Relaxed crystal structures

K3Hg(NO2)4(NO3) (Pnma), relaxed in r2SCAN+rVV10:
{"group": "Pnma", "cell": {"a": 11.861, "b": 10.472, "c": 9.191}, "sites": [["K", "4c", 0.0216, 0.25, 0.0932], ["K", "8d", 0.1974, 0.501, 0.4406], ["Hg", "4c", 0.0971, 0.25, 0.6881], ["N", "4c", 0.2529, 0.25, 0.2402], ["N", "4c", 0.3486, 0.25, 0.6637], ["N", "4c", 0.463, 0.25, 0.0845], ["N", "8d", 0.0386, -0.0035, 0.7974], ["O", "4c", 0.069, 0.25, 0.4216], ["O", "4c", 0.2989, 0.25, 0.3627], ["O", "4c", 0.4137, 0.25, 0.9652], ["O", "8d", 0.0272, 0.0253, 0.6668], ["O", "8d", 0.0809, 0.0816, 0.876], ["O", "8d", 0.2069, 0.649, 0.1714], ["O", "8d", 0.2281, 0.1462, 0.1803]]}

KPO3 (Pbcm), relaxed in r2SCAN+rVV10:
{"group": "Pbcm", "cell": {"a": 5.291, "b": 10.461, "c": 4.884}, "sites": [["K", "4d", 0.9536, 0.3956, 0.25], ["P", "4d", 0.4796, 0.1609, 0.25], ["O", "4d", 0.199, 0.1528, 0.25], ["O", "4d", 0.6457, 0.0469, 0.25], ["O", "4c", 0.5777, 0.25, 0]]}

KLiMg2Si4O10F2 (C2/m), relaxed in r2SCAN+rVV10:
{"group": "C2/m", "cell": {"a": 5.216, "b": 9.01, "c": 9.991, "beta": 100.06}, "sites": [["K", "2b", 0, 0.5, 0], ["Li", "2c", 0, 0, 0.5], ["Mg", "4h", 0, 0.3349, 0.5], ["Si", "8j", 0.0763, 0.1673, 0.2259], ["O", "4i", 0.0453, 0, 0.1617], ["O", "8j", 0.309, 0.2452, 0.1595], ["O", "8j", 0.1322, 0.1705, 0.387], ["F", "4i", 0.1195, 0.5, 0.3925]]}

KLi2AlSi4O10F2 (C2), relaxed in r2SCAN+rVV10:
{"group": "C2", "cell": {"a": 5.172, "b": 8.929, "c": 9.914, "beta": 100.61}, "sites": [["K", "2a", 0, 0.5044, 0], ["Li", "2b", 0, -0.0053, 0.5], ["Li", "2b", 0, 0.6597, 0.5], ["Al", "2b", 0, 0.3285, 0.5], ["Si", "4c", 0.0753, 0.171, 0.2297], ["Si", "4c", 0.0841, 0.8348, 0.2297], ["O", "4c", 0.0296, 0.0026, 0.166], ["O", "4c", 0.3209, 0.2389, 0.1672], ["O", "4c", 0.3159, 0.7652, 0.1559], ["O", "4c", 0.1158, 0.176, 0.3922], ["O", "4c", 0.1577, 0.8299, 0.392], ["F", "4c", 0.11, 0.477, 0.3951]]}

KC12(PF6) (P-1), relaxed in r2SCAN+rVV10:
{"group": "P-1", "cell": {"a": 4.909, "b": 6.47, "c": 8.301, "alpha": 72.34, "beta": 81.41, "gamma": 79.1}, "sites": [["K", "1a", 0, 0, 0], ["C", "2i", 0.0275, 0.3882, 0.5019], ["C", "2i", 0.1391, 0.9448, 0.4989], ["C", "2i", 0.195, 0.723, 0.4972], ["C", "2i", 0.3051, 0.2768, 0.503], ["C", "2i", 0.361, 0.0553, 0.5008], ["C", "2i", 0.4725, 0.6117, 0.498], ["P", "1e", 0.5, 0.5, 0], ["F", "2i", 0.2763, 0.5744, 0.1429], ["F", "2i", 0.3183, 0.3132, 0.0004], ["F", "2i", 0.3248, 0.6776, 0.8551]]}

KSiC11NF6 (Pm), relaxed in r2SCAN+rVV10:
{"group": "Pm", "cell": {"a": 4.861, "b": 7.4, "c": 6.393, "beta": 100.9}, "sites": [["K", "1a", 0, 0, 0], ["Si", "1a", 0.499, 0, 0.5004], ["C", "1b", 0.0147, 0.5, 0.2496], ["C", "1b", 0.0699, 0.5, 0.4711], ["C", "1b", 0.1818, 0.5, 0.9146], ["C", "1b", 0.2376, 0.5, 0.1395], ["C", "1b", 0.3499, 0.5, 0.5813], ["C", "1b", 0.4053, 0.5, 0.8033], ["C", "1b", 0.5147, 0.5, 0.253], ["C", "1b", 0.6808, 0.5, 0.9171], ["C", "1b", 0.7366, 0.5, 0.141], ["C", "1b", 0.8456, 0.5, 0.5817], ["C", "1b", 0.9019, 0.5, 0.8048], ["N", "1b", 0.5702, 0.5, 0.4719], ["F", "1a", 0.3121, 0, 0.6991], ["F", "1a", 0.6863, 0, 0.3015], ["F", "2c", 0.288, 0.1622, 0.3653], ["F", "2c", 0.7109, 0.1617, 0.6357]]}

K2SiC23N(PF6)F6 (Pm), relaxed in r2SCAN+rVV10:
{"group": "Pm", "cell": {"a": 9.765, "b": 7.707, "c": 6.433, "beta": 100.94}, "sites": [["K", "1a", 0.0245, 0, 0.0186], ["K", "1a", 0.4616, 0, -0.0235], ["Si", "1a", 0.2438, 0, 0.4972], ["P", "1a", 0.7405, 0, 0.5078], ["F", "1a", 0.1749, 0, 0.7236], ["F", "1a", 0.3131, 0, 0.2708], ["F", "2c", 0.13, 0.1549, 0.3864], ["F", "2c", 0.3581, 0.1549, 0.6077], ["F", "1a", 0.6492, 0, 0.6936], ["F", "1a", 0.8322, 0, 0.3229], ["F", "2c", 0.6404, 0.1475, 0.3805], ["F", "2c", 0.8408, 0.1473, 0.6362], ["N", "1b", 0.2848, 0.5, 0.472], ["C", "1b", 0.7851, 0.5, 0.4719], ["C", "1b", 0.0073, 0.5, 0.2494], ["C", "1b", 0.5072, 0.5, 0.25], ["C", "1b", 0.0362, 0.5, 0.4712], ["C", "1b", 0.5335, 0.5, 0.4719], ["C", "1b", 0.0915, 0.5, 0.9159], ["C", "1b", 0.5898, 0.5, 0.9148], ["C", "1b", 0.119, 0.5, 0.1402], ["C", "1b", 0.6179, 0.5, 0.1383], ["C", "1b", 0.1752, 0.5, 0.5812], ["C", "1b", 0.6732, 0.5, 0.5828], ["C", "1b", 0.2026, 0.5, 0.8037], ["C", "1b", 0.7014, 0.5, 0.8044], ["C", "1b", 0.2573, 0.5, 0.2529], ["C", "1b", 0.7571, 0.5, 0.25], ["C", "1b", 0.34, 0.5, 0.9173], ["C", "1b", 0.8407, 0.5, 0.9158], ["C", "1b", 0.3681, 0.5, 0.141], ["C", "1b", 0.8684, 0.5, 0.1386], ["C", "1b", 0.4219, 0.5, 0.5816], ["C", "1b", 0.9248, 0.5, 0.5827], ["C", "1b", 0.4501, 0.5, 0.8043], ["C", "1b", 0.9523, 0.5, 0.8051]]}

K2SiC23N(PF6)F6 (P1), relaxed in r2SCAN+rVV10:
{"group": "P1", "cell": {"a": 9.765, "b": 7.599, "c": 6.432, "alpha": 92.05, "beta": 100.91, "gamma": 87.92}, "sites": [["K", "1a", 0.0206, 0.0034, 0.0126], ["K", "1a", 0.4665, -0.0013, 0.996], ["Si", "1a", 0.2421, 0.0007, 0.5048], ["P", "1a", 0.7377, 0, 0.5161], ["F", "1a", 0.3299, 0.0529, 0.3092], ["F", "1a", 0.1546, 0.9492, 0.7003], ["F", "1a", 0.3233, 0.1613, 0.6681], ["F", "1a", 0.1131, 0.1451, 0.4015], ["F", "1a", 0.1614, 0.8398, 0.3415], ["F", "1a", 0.3711, 0.8556, 0.6076], ["F", "1a", 0.6845, 0.1354, 0.3245], ["F", "1a", 0.7907, 0.8652, 0.7088], ["F", "1a", 0.8533, 0.1375, 0.6294], ["F", "1a", 0.6273, 0.0895, 0.6489], ["F", "1a", 0.6223, 0.8627, 0.4031], ["F", "1a", 0.8483, 0.9107, 0.3844], ["N", "1a", 0.2848, 0.4984, 0.4718], ["C", "1a", 0.7849, 0.5033, 0.472], ["C", "1a", 0.0072, 0.5032, 0.2493], ["C", "1a", 0.5071, 0.4981, 0.2497], ["C", "1a", 0.0361, 0.5056, 0.4713], ["C", "1a", 0.5336, 0.4967, 0.4716], ["C", "1a", 0.0914, 0.5025, 0.9159], ["C", "1a", 0.5897, 0.4993, 0.9146], ["C", "1a", 0.119, 0.5, 0.14], ["C", "1a", 0.6179, 0.5005, 0.1381], ["C", "1a", 0.175, 0.5034, 0.5813], ["C", "1a", 0.6732, 0.4992, 0.5826], ["C", "1a", 0.2025, 0.503, 0.8037], ["C", "1a", 0.7013, 0.4997, 0.8043], ["C", "1a", 0.2573, 0.498, 0.2526], ["C", "1a", 0.7569, 0.5029, 0.2499], ["C", "1a", 0.3399, 0.5006, 0.9172], ["C", "1a", 0.8405, 0.5018, 0.9157], ["C", "1a", 0.368, 0.4984, 0.1408], ["C", "1a", 0.8683, 0.503, 0.1386], ["C", "1a", 0.4218, 0.497, 0.5814], ["C", "1a", 0.9245, 0.5057, 0.5828], ["C", "1a", 0.45, 0.4988, 0.8041], ["C", "1a", 0.9521, 0.5038, 0.8051]]}

KNiC13NF4 (P1), relaxed in r2SCAN+rVV10:
{"group": "P1", "cell": {"a": 6.437, "b": 6.439, "c": 7.438, "alpha": 88.25, "beta": 93.2, "gamma": 120.02}, "sites": [["K", "1a", 0.5573, 0.2912, 0.5024], ["Ni", "1a", -0.0501, -0.0134, 0.4997], ["F", "1a", 0.1785, 0.9739, 0.6592], ["F", "1a", 0.8219, 0.1313, 0.636], ["F", "1a", 0.1607, 0.2187, 0.3415], ["F", "1a", 0.8036, 0.7049, 0.3637], ["N", "1a", 0.0005, -0.0004, -0.0005], ["C", "1a", 0.1428, 0.4267, -0.0024], ["C", "1a", 0.2854, 0.8571, 0.0032], ["C", "1a", 0.4271, 0.2827, -0.0017], ["C", "1a", 0.5735, 0.7151, -0.0008], ["C", "1a", 0.7179, 0.1434, 0.0034], ["C", "1a", 0.8571, 0.573, -0.0008], ["C", "1a", 0.3338, 0.6662, 0], ["C", "1a", 0.4781, 0.0936, 0.0031], ["C", "1a", 0.6172, 0.5223, -0.0022], ["C", "1a", 0.7658, 0.9529, 0.0016], ["C", "1a", 0.9068, 0.383, 0], ["C", "1a", 0.0475, 0.8115, 0.0009], ["C", "1a", 0.1883, 0.2345, -0.0026]]}

KZnC13NF4 (P1), no spin, relaxed in r2SCAN+rVV10:
{"group": "P1", "cell": {"a": 6.438, "b": 6.431, "c": 7.334, "alpha": 89.94, "beta": 90.76, "gamma": 120.01}, "sites": [["K", "1a", 0.5733, 0.2904, 0.5006], ["Zn", "1a", -0.0289, -0.0115, 0.4998], ["F", "1a", 0.1936, 0.9702, 0.6624], ["F", "1a", 0.7946, 0.0937, 0.6369], ["F", "1a", 0.1876, 0.2265, 0.3363], ["F", "1a", 0.786, 0.7054, 0.3622], ["N", "1a", 0.0005, -0.0004, -0.0004], ["C", "1a", 0.143, 0.4267, -0.0023], ["C", "1a", 0.2854, 0.8572, 0.0032], ["C", "1a", 0.4274, 0.2826, -0.0023], ["C", "1a", 0.5735, 0.7151, -0.0007], ["C", "1a", 0.7178, 0.1435, 0.0036], ["C", "1a", 0.8571, 0.5731, -0.0013], ["C", "1a", 0.334, 0.6663, 0.0001], ["C", "1a", 0.478, 0.0937, 0.0028], ["C", "1a", 0.6173, 0.5223, -0.0026], ["C", "1a", 0.7658, 0.9528, 0.0017], ["C", "1a", 0.9069, 0.3829, 0], ["C", "1a", 0.0475, 0.8115, 0.0006], ["C", "1a", 0.1885, 0.2343, -0.0018]]}

K2NiC25N(PF6)F4 (P1), relaxed in r2SCAN+rVV10:
{"group": "P1", "cell": {"a": 10.628, "b": 6.45, "c": 7.68, "alpha": 83.66, "beta": 91.47, "gamma": 102.52}, "sites": [["K", "1a", 0.1481, 0.5128, 0.5127], ["K", "1a", 0.8048, 0.4549, 0.4622], ["Ni", "1a", -0.0051, -0.0452, 0.5149], ["P", "1a", 0.5253, 0.7056, 0.4966], ["F", "1a", 0.1195, 0.1186, 0.6493], ["F", "1a", 0.9626, 0.6867, 0.6621], ["F", "1a", 0.9523, 0.2096, 0.3979], ["F", "1a", 0.0135, 0.7831, 0.3367], ["F", "1a", 0.5649, 0.4978, 0.6052], ["F", "1a", 0.6211, 0.8582, 0.6184], ["F", "1a", 0.4069, 0.6875, 0.6303], ["F", "1a", 0.4888, 0.9104, 0.3862], ["F", "1a", 0.4296, 0.5498, 0.3753], ["F", "1a", 0.6444, 0.718, 0.3625], ["N", "1a", 0.002, -0.108, -0.003], ["C", "1a", 0.0789, 0.2736, 0.003], ["C", "1a", 0.1543, 0.6606, 0.0016], ["C", "1a", 0.2313, 0.0446, 0.0007], ["C", "1a", 0.3095, 0.4303, 0.0017], ["C", "1a", 0.3865, 0.8147, -0.0001], ["C", "1a", 0.463, 0.1994, -0.0006], ["C", "1a", 0.5412, 0.5845, -0.0012], ["C", "1a", 0.6174, -0.0312, -0.0016], ["C", "1a", 0.6949, 0.3532, -0.0004], ["C", "1a", 0.7729, 0.7398, -0.0014], ["C", "1a", 0.8492, 0.1214, -0.0001], ["C", "1a", 0.926, 0.5082, 0.0037], ["C", "1a", 0.9768, 0.0939, -0.0002], ["C", "1a", 0.0528, 0.479, 0.004], ["C", "1a", 0.1283, 0.8661, -0.0008], ["C", "1a", 0.2073, 0.2504, 0.0022], ["C", "1a", 0.2834, 0.636, 0.0014], ["C", "1a", 0.36, 0.0189, 0.0001], ["C", "1a", 0.4381, 0.4049, -0.0002], ["C", "1a", 0.5149, 0.789, -0.0012], ["C", "1a", 0.5915, 0.1737, -0.0012], ["C", "1a", 0.6699, 0.559, -0.0012], ["C", "1a", 0.7458, -0.0562, -0.0018], ["C", "1a", 0.8236, 0.3283, 0.0018], ["C", "1a", 0.901, 0.7147, 0]]}

K2NiC25N(PF6)F4 (P1), relaxed in r2SCAN+rVV10:
{"group": "P1", "cell": {"a": 21.296, "b": 6.46, "c": 7.616, "alpha": 91.31, "beta": 84.61, "gamma": 102.5}, "sites": [["K", "1a", 0.1682, 0.3305, 0.5801], ["K", "1a", 0.1846, 0.8345, 0.4132], ["K", "1a", 0.8868, 0.126, 0.5324], ["K", "1a", 0.4759, 0.546, 0.5578], ["Ni", "1a", 0.0299, -0.0244, 0.5109], ["Ni", "1a", 0.0293, 0.4839, 0.5104], ["P", "1a", 0.3238, 0.6372, 0.4888], ["P", "1a", 0.5374, 1.1055, 0.4837], ["F", "1a", 0.0535, 0.2509, 0.6558], ["F", "1a", 0.0731, 0.7633, 0.6349], ["F", "1a", 0.9955, 0.1997, 0.3734], ["F", "1a", 1.0054, 0.7097, 0.3727], ["F", "1a", 0.1132, 0.0625, 0.3734], ["F", "1a", 0.112, 0.5063, 0.3738], ["F", "1a", 0.9512, 0.9144, 0.6607], ["F", "1a", 0.95, 0.4422, 0.655], ["F", "1a", 0.3769, 0.7367, 0.6222], ["F", "1a", 0.2671, 0.705, 0.6219], ["F", "1a", 0.3107, 0.4111, 0.5897], ["F", "1a", 0.2698, 0.5342, 0.357], ["F", "1a", 0.3795, 0.5648, 0.3579], ["F", "1a", 0.3351, 0.86, 0.3895], ["F", "1a", 0.5461, -0.0682, 0.6253], ["F", "1a", 0.4691, 1.1227, 0.5918], ["F", "1a", 0.5731, 0.2967, 0.6041], ["F", "1a", 0.5264, 0.278, 0.3436], ["F", "1a", 0.6045, 1.0909, 0.3784], ["F", "1a", 0.4996, -0.0851, 0.3659], ["N", "1a", -0.0011, 0.0918, 0.0094], ["N", "1a", 0.4996, 0.0927, -0.0145], ["C", "1a", 0.0373, 0.4744, 0.0078], ["C", "1a", 0.0748, 0.8608, 0.0069], ["C", "1a", 0.1133, 0.2453, 0.0067], ["C", "1a", 0.1525, 0.6309, 0.0022], ["C", "1a", 0.1909, 1.0147, 0.0006], ["C", "1a", 0.2295, 0.3996, -0.0011], ["C", "1a", 0.2686, 0.7844, -0.0017], ["C", "1a", 0.3069, 0.1694, -0.0065], ["C", "1a", 0.3456, 0.5537, -0.0109], ["C", "1a", 0.3846, 0.9398, -0.0107], ["C", "1a", 0.4231, 0.3223, -0.0156], ["C", "1a", 0.4615, 0.7095, -0.0161], ["C", "1a", 0.5382, 0.4754, -0.0148], ["C", "1a", 0.5759, 0.8622, -0.0104], ["C", "1a", 0.6143, 0.2459, -0.0097], ["C", "1a", 0.6532, 0.6314, -0.0063], ["C", "1a", 0.6916, 1.0156, -0.003], ["C", "1a", 0.73, 0.4002, -0.0006], ["C", "1a", 0.769, 0.7849, 0.0034], ["C", "1a", 0.807, 0.1697, 0.0061], ["C", "1a", 0.8459, 0.554, 0.0082], ["C", "1a", 0.8846, 0.9403, 0.0112], ["C", "1a", 0.9227, 0.3226, 0.0115], ["C", "1a", 0.9611, 0.7092, 0.0097], ["C", "1a", 0.487, 0.2953, -0.016], ["C", "1a", 0.0243, 0.6799, 0.008], ["C", "1a", 0.0619, 1.0656, 0.0082], ["C", "1a", 0.1012, 0.4507, 0.006], ["C", "1a", 0.1393, 0.8361, 0.0031], ["C", "1a", 0.1777, 0.2196, 0.0026], ["C", "1a", 0.2168, 0.6053, 0.0003], ["C", "1a", 0.2554, 0.9893, -0.0022], ["C", "1a", 0.2939, 0.3746, -0.0066], ["C", "1a", 0.3331, 0.759, -0.007], ["C", "1a", 0.3711, 0.1439, -0.011], ["C", "1a", 0.4101, 0.5292, -0.0164], ["C", "1a", 0.4488, 0.9151, -0.0143], ["C", "1a", 0.9865, 0.2946, 0.0098], ["C", "1a", 0.5251, 0.6807, -0.0143], ["C", "1a", 0.563, 1.0669, -0.0114], ["C", "1a", 0.6024, 0.4519, -0.0107], ["C", "1a", 0.6402, 0.8373, -0.0066], ["C", "1a", 0.6785, 0.2201, -0.0048], ["C", "1a", 0.7174, 0.6058, -0.0012], ["C", "1a", 0.7558, 0.99, 0.0022], ["C", "1a", 0.7942, 0.3751, 0.0046], ["C", "1a", 0.8333, 0.7597, 0.0081], ["C", "1a", 0.8712, 0.1445, 0.0107], ["C", "1a", 0.91, 0.5293, 0.0107], ["C", "1a", 0.9487, 0.9148, 0.0099]]}

K2NiC25N(PF6)F4 (P1), relaxed in r2SCAN+rVV10:
{"group": "P1", "cell": {"a": 10.631, "b": 6.442, "c": 7.768, "alpha": 92.41, "beta": 93.9, "gamma": 102.45}, "sites": [["K", "1a", 0.1581, 0.5417, 0.5019], ["K", "1a", 0.8419, 0.4594, 0.5022], ["Ni", "1a", 0.0018, -0.0038, 0.5005], ["P", "1a", 0.5059, 0.5469, 0.4978], ["F", "1a", 0.0047, 0.2135, 0.6582], ["F", "1a", 0.0105, 0.799, 0.6592], ["F", "1a", 0.9994, 0.7793, 0.3421], ["F", "1a", 0.9929, 0.1928, 0.3422], ["F", "1a", 0.6363, 0.6787, 0.6064], ["F", "1a", 0.4165, 0.6466, 0.6265], ["F", "1a", 0.5042, 0.3515, 0.6202], ["F", "1a", 0.3752, 0.4132, 0.3887], ["F", "1a", 0.5942, 0.4455, 0.3683], ["F", "1a", 0.5073, 0.7416, 0.3755], ["N", "1a", 0.0013, -0.024, 0.0004], ["C", "1a", 0.0785, 0.3582, 0.0026], ["C", "1a", 0.1539, 0.7448, 0.0026], ["C", "1a", 0.2308, 0.1288, 0.0028], ["C", "1a", 0.3092, 0.5146, 0.0018], ["C", "1a", 0.386, 0.8987, 0.0008], ["C", "1a", 0.4625, 0.2832, 0], ["C", "1a", 0.5407, 0.6678, -0.0014], ["C", "1a", 0.6168, 0.0523, -0.0028], ["C", "1a", 0.6941, 0.4367, -0.0032], ["C", "1a", 0.7722, 0.8231, -0.0025], ["C", "1a", 0.8485, 0.2051, -0.0031], ["C", "1a", 0.9254, 0.5926, -0.0025], ["C", "1a", 0.9762, 0.1778, 0], ["C", "1a", 0.0524, 0.5636, 0.0011], ["C", "1a", 0.1278, 0.9501, 0.0023], ["C", "1a", 0.2068, 0.335, 0.0031], ["C", "1a", 0.283, 0.7203, 0.0022], ["C", "1a", 0.3598, 0.1032, 0.0015], ["C", "1a", 0.4376, 0.4888, 0.0002], ["C", "1a", 0.5144, 0.8725, -0.0014], ["C", "1a", 0.5908, 0.2575, -0.0023], ["C", "1a", 0.6692, 0.6424, -0.0022], ["C", "1a", 0.7452, 0.0273, -0.0032], ["C", "1a", 0.8228, 0.4121, -0.0038], ["C", "1a", 0.9003, 0.7986, -0.002]]}

K2SiC23N(PF6)F6 (P1), relaxed in r2SCAN+rVV10:
{"group": "P1", "cell": {"a": 4.891, "b": 12.642, "c": 7.604, "alpha": 90.92, "beta": 94.98, "gamma": 89.99}, "sites": [["K", "1a", 0.4253, 0.179, 0.4776], ["K", "1a", 0.3781, 0.7876, 0.5255], ["Si", "1a", -0.0979, -0.0166, 0.501], ["P", "1a", 0.3843, 0.482, 0.5007], ["F", "1a", 0.2075, 0.0021, 0.6172], ["F", "1a", 0.7543, 0.0566, 0.6551], ["F", "1a", 0.8592, 0.8696, 0.6169], ["F", "1a", 0.5961, 0.9652, 0.3863], ["F", "1a", 0.0505, 0.9108, 0.347], ["F", "1a", -0.054, 0.0973, 0.3848], ["F", "1a", 0.665, 0.479, 0.6255], ["F", "1a", 0.2685, 0.5748, 0.6256], ["F", "1a", 0.2569, 0.3909, 0.6189], ["F", "1a", 0.1037, 0.4848, 0.3758], ["F", "1a", 0.5006, 0.3891, 0.3755], ["F", "1a", 0.512, 0.5728, 0.3822], ["N", "1a", 0.0001, 0.0005, -0.0013], ["C", "1a", 0.5003, 0.001, -0.0014], ["C", "1a", -0.0002, 0.1098, -0.0024], ["C", "1a", 0.5002, 0.1114, -0.0024], ["C", "1a", 0.2491, 0.1657, -0.0029], ["C", "1a", 0.7507, 0.1658, -0.0023], ["C", "1a", 0.2489, 0.2778, -0.0029], ["C", "1a", 0.7508, 0.2777, -0.0026], ["C", "1a", 0, 0.3339, -0.0022], ["C", "1a", 0.5, 0.3331, -0.0025], ["C", "1a", 0.0003, 0.4454, 0], ["C", "1a", 0.5003, 0.4448, 0.0005], ["C", "1a", 0.251, 0.5006, 0.0016], ["C", "1a", 0.7502, 0.5006, 0.0027], ["C", "1a", 0.2515, 0.6121, 0.0042], ["C", "1a", 0.7503, 0.612, 0.0043], ["C", "1a", 0.0009, 0.6675, 0.0043], ["C", "1a", 0.5008, 0.6682, 0.0042], ["C", "1a", 0.0006, 0.7787, 0.0028], ["C", "1a", 0.5008, 0.7802, 0.0028], ["C", "1a", 0.2486, 0.8352, 0.0015], ["C", "1a", 0.7525, 0.8352, 0.0019], ["C", "1a", 0.2483, 0.9458, -0.0005], ["C", "1a", 0.7523, 0.9458, -0.0004]]}

K2SiC23N(PF6)F6 (P1), relaxed in r2SCAN+rVV10:
{"group": "P1", "cell": {"a": 7.305, "b": 7.572, "c": 8.769, "alpha": 88.34, "beta": 74.15, "gamma": 90.03}, "sites": [["K", "1a", -0.0029, 0.0023, 0.0093], ["K", "1a", 0.498, 0.0046, 0.5123], ["Si", "1a", 0.4954, 0.0024, 0.0132], ["P", "1a", -0.0041, 0.0028, 0.5203], ["F", "1a", 0.4852, 0.058, 0.2033], ["F", "1a", 0.5056, 0.9461, 0.823], ["F", "1a", 0.6765, 0.1504, 0.9459], ["F", "1a", 0.3325, 0.16, 0.002], ["F", "1a", 0.3139, 0.8551, 0.0801], ["F", "1a", 0.6589, 0.8454, 1.0237], ["F", "1a", -0.0455, -0.0842, 0.6968], ["F", "1a", 1.0375, 1.0897, 0.344], ["F", "1a", 0.1427, 0.1423, 0.5635], ["F", "1a", 0.8223, 0.1383, 0.5804], ["F", "1a", 0.8492, 0.8629, 0.4777], ["F", "1a", 0.1697, 0.8673, 0.4602], ["N", "1a", 0.5212, 0.5056, 0.9506], ["C", "1a", 0.0212, 0.4988, 0.451], ["C", "1a", 0.1323, 0.4998, 0.1175], ["C", "1a", 0.6323, 0.5041, 0.6171], ["C", "1a", 0.2721, 0.4967, 0.1995], ["C", "1a", 0.7697, 0.5071, 0.7016], ["C", "1a", 0.5482, 0.4973, 0.3664], ["C", "1a", 0.0489, 0.5073, 0.867], ["C", "1a", 0.189, 0.506, 0.9512], ["C", "1a", 0.6877, 0.4988, 0.4503], ["C", "1a", 0.4661, 0.499, 0.115], ["C", "1a", 0.9649, 0.5049, 0.618], ["C", "1a", 0.6043, 0.497, 0.1987], ["C", "1a", 0.1043, 0.507, 0.7007], ["C", "1a", 0.3838, 0.5075, 0.8686], ["C", "1a", 0.8824, 0.4969, 0.3678], ["C", "1a", 0.7988, 0.4995, 0.1171], ["C", "1a", 0.2987, 0.5047, 0.6183], ["C", "1a", 0.4387, 0.5064, 0.7019], ["C", "1a", 0.938, 0.4977, 0.2008], ["C", "1a", 0.7131, 0.5073, 0.8682], ["C", "1a", 0.2161, 0.4967, 0.3669], ["C", "1a", 0.853, 0.5052, 0.9509], ["C", "1a", 0.3544, 0.4992, 0.4509]]}
